Relaxed structures from a DFT study of interstitial H in amorphous InGaZnO4 of low density (4.75 g/cm³)

They can include metastable forms and reference structures, such as a clean host or a free molecule. Learned potentials proposed many of the starting structures, and made any amorphous part.

A periodic cell (24 Ga, 24 In, 96 O and 24 Zn atoms), relaxed in r2SCAN:
168
Lattice="13.6523 0 0 0 13.6523 0 0 0 13.6523" pbc="T T T"
Zn 7.86 5.072 0.146
O 6.185 0.551 0.25
In 11.04 9.591 0.18
In 12.829 12.834 0.295
O 9.744 5.006 0.59
O 1.623 6.625 0.631
O 12.715 10.714 0.616
In 2.084 1.885 0.745
O 11.498 7.664 0.664
O 8.858 9.56 0.801
O 7.529 6.939 1.042
O 6.684 3.915 1.135
Ga 0.612 5.16 1.158
In 5.34 7.744 1.177
Zn 9.471 13.38 1.167
Ga 7.474 10.744 1.289
O 4.153 2.046 1.436
O 1.875 3.844 1.411
O 3.481 8.755 1.538
O 11.332 13.467 1.622
Zn 5.038 0.185 1.736
Ga 1.964 7.796 2.008
O 3.793 12.459 2.089
O 6.114 9.858 2.221
O 8.341 12.011 2.209
O 0.145 12.491 2.225
O 0.344 8.635 2.312
Ga 0.022 10.516 2.28
Ga 9.85 4.794 2.391
In 12.289 7.428 2.624
In 4.038 10.464 2.576
O 9.025 0.938 2.678
O 13.41 5.67 2.702
Zn 8.396 7.081 2.707
O 1.754 1.387 2.817
Zn 10.826 1.512 2.842
Ga 6.48 4.295 2.885
O 10.388 6.499 3.032
O 1.858 10.728 3.029
In 1.994 12.986 2.993
In 3.333 3.218 3.097
O 10.748 3.428 3.094
O 5.572 7.403 3.227
O 6.21 0.278 3.291
O 8.11 5.148 3.309
O 4.742 4.809 3.354
O 2.439 6.682 3.447
Zn 12.102 12.682 3.409
Ga 7.938 13.336 3.421
O 12.256 10.616 3.479
Zn 6.709 8.956 3.827
O 12.299 1.083 4.028
Ga 4.195 6.502 4.041
In 0.397 2.24 4.23
O 6.845 3.134 4.304
O 8.402 8.055 4.31
Ga 5.909 1.576 4.492
O 1.913 3.717 4.458
In 0.887 5.52 4.487
O 4.104 1.942 4.649
O 3.836 10.097 4.71
Zn 11.192 3.803 4.907
O 12.199 7.716 4.858
Ga 2.1 10.705 4.888
O 13.104 4.023 5.125
In 10.212 7.079 5.098
Zn 12.518 9.799 5.133
O 2.096 12.585 5.086
O 8.134 12.822 5.163
O 11.425 12.516 5.365
In 7.914 4.587 5.497
O 4.054 7.227 5.733
O 6.387 9.439 5.66
O 9.958 5.066 5.77
O 0.825 9.875 5.791
Ga 9.707 12.27 5.926
Ga 4.63 9.015 6.011
O 0.345 1.187 6.12
O 5.902 0.965 6.238
Zn 7.53 7.847 6.205
In 11.895 0.686 6.277
O 0.905 6.375 6.349
Ga 4.205 1.795 6.511
O 11.339 2.653 6.534
O 6.909 6.05 6.582
Ga 1.579 13.52 6.597
O 9.42 7.857 6.817
Zn 13.264 3.285 6.876
O 9.418 10.752 6.86
O 12.162 9.498 7.031
In 7.524 0.131 7.138
O 9.646 0.155 7.097
O 8.19 3.336 7.142
In 13.001 7.531 7.071
Zn 7.555 10.252 7.183
O 4.961 3.237 7.34
O 2.856 0.973 7.392
In 2.55 7.364 7.375
Zn 10.037 3.631 7.613
O 3.858 9.052 7.671
In 0.474 10.316 7.843
O 0.93 12.362 7.841
O 6.89 11.959 7.865
Ga 6.653 3.051 8.099
O 6.918 8.634 8.152
O 0.906 8.348 8.268
O 11.593 6.619 8.405
In 10.883 10.55 8.379
O 0.452 3.13 8.505
Ga 9.932 7.462 8.475
O 12.168 0.659 8.57
O 2.84 5.737 8.575
In 6.762 6.515 8.642
Zn 4.177 4.429 8.652
O 7.155 1.443 8.845
Zn 10.267 0.158 8.901
Zn 1.908 1.784 8.925
O 11.127 3.801 9.169
Zn 1.347 4.754 9.185
Zn 5.157 9.012 9.172
O 6.196 4.472 9.269
O 12.747 10.962 9.302
O 8.762 6.341 9.382
O 10.134 8.96 9.512
Zn 12.466 2.416 9.555
O 9.97 11.978 9.616
In 13.321 12.874 9.641
O 2.975 3.225 9.699
Ga 11.73 5.396 9.829
In 6.719 11.714 9.843
O 5.404 7.223 10.036
O 1.148 0.51 10.214
O 13.49 5.352 10.332
O 5.115 10.508 10.393
O 9.928 0.918 10.616
In 7.971 1.362 10.786
Ga 9.38 9.632 11.034
O 7.785 10.429 11.065
O 6.78 13.321 11.133
Zn 6.402 4.206 11.165
Ga 9.041 6.315 11.2
O 13.325 2.675 11.366
O 10.782 5.793 11.407
Ga 3.14 3.32 11.498
In 10.407 12.657 11.568
Ga 0.729 1.223 11.84
O 12.465 13.07 11.807
Ga 0.133 4.399 11.883
Zn 5.653 6.939 11.852
O 1.974 4.675 12.036
O 7.468 5.715 11.968
O 9.132 8.001 12.031
Zn 6.014 10.143 12.029
O 7.306 2.765 12.07
O 10.549 10.558 12.107
O 4.766 3.747 12.165
O 2.475 1.856 12.345
Ga 7.092 12.977 12.913
O 6.275 8.532 13.012
O 8.939 13.154 13.02
Zn 2.966 5.808 13.202
Zn 11.275 5.913 13.367
O 4.693 6.39 13.402
O 13.007 4.921 13.461
Ga 8.046 8.223 13.482
O 6.474 11.368 13.522
O 0.572 0.675 13.591
In 5.741 2.528 13.57
